Relaxed structures: Fm-3m Au(100) on Pm-3m LuMg(100)

8 cells of Au(100) on 5 of LuMg(100), with [010] along [012]; the film is strained by +0.9% and +0.9% in the plane and −1.5% along its normal. The learned potential PET-MAD placed the film on the substrate, for up to three pairs of terminations. DFT then relaxed up to 6 Å on each side of the interface, with the rest of the substrate held and the rest of the film rigid, and the same atoms of each slab alone.

The interface (Au48Lu20Mg20), relaxed in r2SCAN+rVV10:
88
Lattice="3.7097 7.4193 0 -7.4193 3.7097 0 0 0 40.32" pbc="T T F"
Mg -1.854 1.851 7.424
Mg -5.564 5.561 7.424
Mg -1.854 5.561 7.424
Mg 1.855 5.561 7.424
Mg -1.854 9.27 7.424
Lu -7.418 3.709 9.324
Lu -3.709 3.709 9.324
Lu 0.001 3.709 9.324
Lu -3.709 7.418 9.324
Lu 0.001 7.418 9.324
Mg -1.853 1.853 11.174
Mg -5.563 5.562 11.174
Mg -1.853 5.562 11.174
Mg 1.857 5.562 11.174
Mg -1.853 9.272 11.174
Lu 0 0 12.989
Lu -3.71 3.71 12.989
Lu 0 3.71 12.989
Lu -3.71 7.419 12.989
Lu 0 7.419 12.989
Mg -1.855 1.855 14.844
Mg -5.564 5.564 14.844
Mg -1.855 5.564 14.844
Mg 1.855 5.564 14.844
Mg -1.855 9.274 14.844
Lu -3.775 3.727 16.495
Lu 0.025 7.421 16.63
Lu -0.051 0.073 16.748
Lu 0.099 3.623 16.699
Lu -3.68 7.519 16.736
Mg -1.859 5.387 18.254
Mg -1.753 9.573 18.565
Mg -2.155 2.007 18.668
Mg 1.79 5.488 18.754
Mg -5.253 5.61 18.973
Lu -0.566 7.285 20.355
Au -3.288 8.412 20.395
Lu -0.167 0.157 20.63
Au -2.893 5.381 20.633
Lu -0.31 3.739 20.765
Au -2.32 1.82 21.361
Au 1.479 5.751 21.484
Au -5.578 5.648 21.703
Lu -4.715 2.976 22.6
Au -2.091 4.174 23.043
Lu -2.957 6.902 23.045
Au -0.117 7.645 23.068
Au -3.704 9.732 23.067
Au -0.304 1.377 23.489
Au 0.688 3.956 23.492
Au -4.827 5.138 24.394
Au -2.705 2.272 24.887
Au -0.891 5.817 24.929
Au 1.906 6.944 25.004
Au -1.796 8.888 24.975
Au -4.546 7.942 25.121
Au -4.551 3.45 26.721
Au -0.755 1.47 26.773
Au -1.793 4.1 26.849
Au 0.927 5.089 26.93
Au -5.562 6.069 26.887
Au -2.692 6.856 26.86
Au 0.066 7.932 26.911
Au -3.566 9.885 26.912
Au -2.711 2.354 28.881
Au 0.071 3.282 28.881
Au -6.421 4.209 28.881
Au -3.638 5.136 28.881
Au -0.856 6.064 28.881
Au 1.926 6.991 28.881
Au -4.566 7.919 28.881
Au -1.784 8.846 28.881
Au -0.86 1.421 30.915
Au -4.569 3.276 30.915
Au -1.787 4.203 30.915
Au 0.995 5.13 30.915
Au -5.497 6.058 30.915
Au -2.715 6.985 30.915
Au 0.068 7.913 30.915
Au -3.642 9.767 30.915
Au -2.714 2.35 32.916
Au 0.068 3.277 32.916
Au -6.424 4.204 32.916
Au -3.641 5.132 32.916
Au -0.859 6.059 32.916
Au 1.923 6.987 32.916
Au -4.569 7.914 32.916
Au -1.786 8.841 32.916

The strained slab of Fm-3m Au(100) alone (Au48), relaxed in r2SCAN+rVV10:
48
Lattice="3.7097 7.4193 0 -7.4193 3.7097 0 0 0 24" pbc="T T F"
Au -1.04 1.574 6.994
Au -4.749 3.428 6.994
Au -1.968 4.354 6.994
Au 0.815 5.282 6.994
Au -5.677 6.213 6.994
Au -2.895 7.137 6.994
Au -0.111 8.064 6.994
Au -3.822 9.921 6.994
Au -2.897 2.499 8.996
Au -0.115 3.427 8.996
Au -6.605 4.356 8.994
Au -3.824 5.282 8.995
Au -1.042 6.209 8.994
Au 1.741 7.137 8.995
Au -4.75 8.065 8.996
Au -1.968 8.991 8.993
Au -1.043 1.572 11
Au -4.754 3.426 11
Au -1.971 4.354 11
Au 0.812 5.281 11
Au -5.68 6.208 11
Au -2.898 7.137 11
Au -0.116 8.063 11
Au -3.825 9.919 10.999
Au -2.899 2.498 13.01
Au -0.117 3.425 13.01
Au -6.609 4.353 13.01
Au -3.826 5.28 13.01
Au -1.044 6.207 13.01
Au 1.738 7.135 13.01
Au -4.754 8.062 13.01
Au -1.972 8.989 13.01
Au -1.048 1.564 15.045
Au -4.757 3.419 15.045
Au -1.975 4.346 15.045
Au 0.807 5.274 15.045
Au -5.685 6.201 15.045
Au -2.903 7.129 15.045
Au -0.12 8.056 15.045
Au -3.83 9.911 15.045
Au -2.902 2.493 17.045
Au -0.12 3.42 17.045
Au -6.612 4.348 17.045
Au -3.829 5.275 17.045
Au -1.047 6.203 17.045
Au 1.735 7.13 17.045
Au -4.757 8.057 17.045
Au -1.975 8.985 17.045

The interface (Au48Lu20Mg20), relaxed in r2SCAN+rVV10:
88
Lattice="3.7097 7.4193 0 -7.4193 3.7097 0 0 0 38.4" pbc="T T F"
Lu -7.416 3.712 6.742
Lu -3.706 3.712 6.742
Lu 0.003 3.712 6.742
Lu -3.706 7.422 6.742
Lu 0.003 7.422 6.742
Mg -1.853 1.858 8.566
Mg -5.562 5.568 8.566
Mg -1.853 5.568 8.566
Mg 1.857 5.568 8.566
Mg -1.853 9.277 8.566
Lu -0.003 0.002 10.392
Lu -3.712 3.712 10.392
Lu -0.003 3.712 10.392
Lu -3.712 7.421 10.392
Lu -0.003 7.421 10.392
Mg -1.855 1.855 12.218
Mg -5.564 5.564 12.218
Mg -1.855 5.564 12.218
Mg 1.855 5.564 12.218
Mg -1.855 9.274 12.218
Lu 0 0 14.073
Lu -3.71 3.71 14.073
Lu 0 3.71 14.073
Lu -3.71 7.419 14.073
Lu 0 7.419 14.073
Mg -5.54 5.554 15.844
Mg -1.883 1.778 15.909
Mg -1.889 5.598 15.911
Mg 1.813 5.573 15.935
Mg -1.831 9.217 15.858
Lu -0.04 3.606 17.614
Lu -3.568 10.994 17.622
Lu -3.75 3.725 17.777
Lu -3.807 7.411 17.804
Lu -0.078 7.461 17.805
Au -5.679 5.535 19.044
Mg -1.364 1.389 19.72
Mg 1.619 5.5 19.692
Mg -2.125 5.815 20.093
Mg -1.985 9.207 20.187
Au -0.452 3.866 20.319
Au -3.216 3.219 20.408
Au 0.154 7.542 20.63
Au -4.037 7.542 20.752
Au 3.118 6.757 21.469
Au -5.42 4.09 21.591
Mg 1.16 2.844 22.057
Au -1.497 2.006 22.306
Au -1.815 6.998 22.501
Au -0.688 4.567 23.146
Au 0.872 7.289 23.429
Au 2.24 4.81 23.454
Au -4.112 5.802 23.495
Au -3.608 3.012 23.614
Au -2.5 9.387 23.579
Au 0.422 0.932 23.833
Au -1.591 1.973 25.494
Au 1.225 2.969 25.497
Au -2.391 4.747 25.495
Au -0.633 8.395 25.514
Au 0.262 5.638 25.563
Au 2.985 6.565 25.607
Au -3.342 7.504 25.552
Au -5.214 3.829 25.697
Au 0.306 1.021 27.573
Au -3.404 2.876 27.573
Au -0.622 3.803 27.573
Au 2.16 4.73 27.573
Au -4.332 5.658 27.573
Au -1.549 6.585 27.573
Au 1.233 7.513 27.573
Au -2.477 9.367 27.573
Au -1.553 1.942 29.607
Au 1.229 2.869 29.607
Au -5.263 3.797 29.607
Au -2.48 4.724 29.607
Au 0.302 5.652 29.607
Au 3.084 6.579 29.607
Au -3.408 7.506 29.607
Au -0.625 8.434 29.607
Au 0.303 1.016 31.608
Au -3.407 2.871 31.608
Au -0.625 3.798 31.608
Au 2.158 4.726 31.608
Au -4.334 5.653 31.608
Au -1.552 6.58 31.608
Au 1.23 7.508 31.608
Au -2.48 9.363 31.608
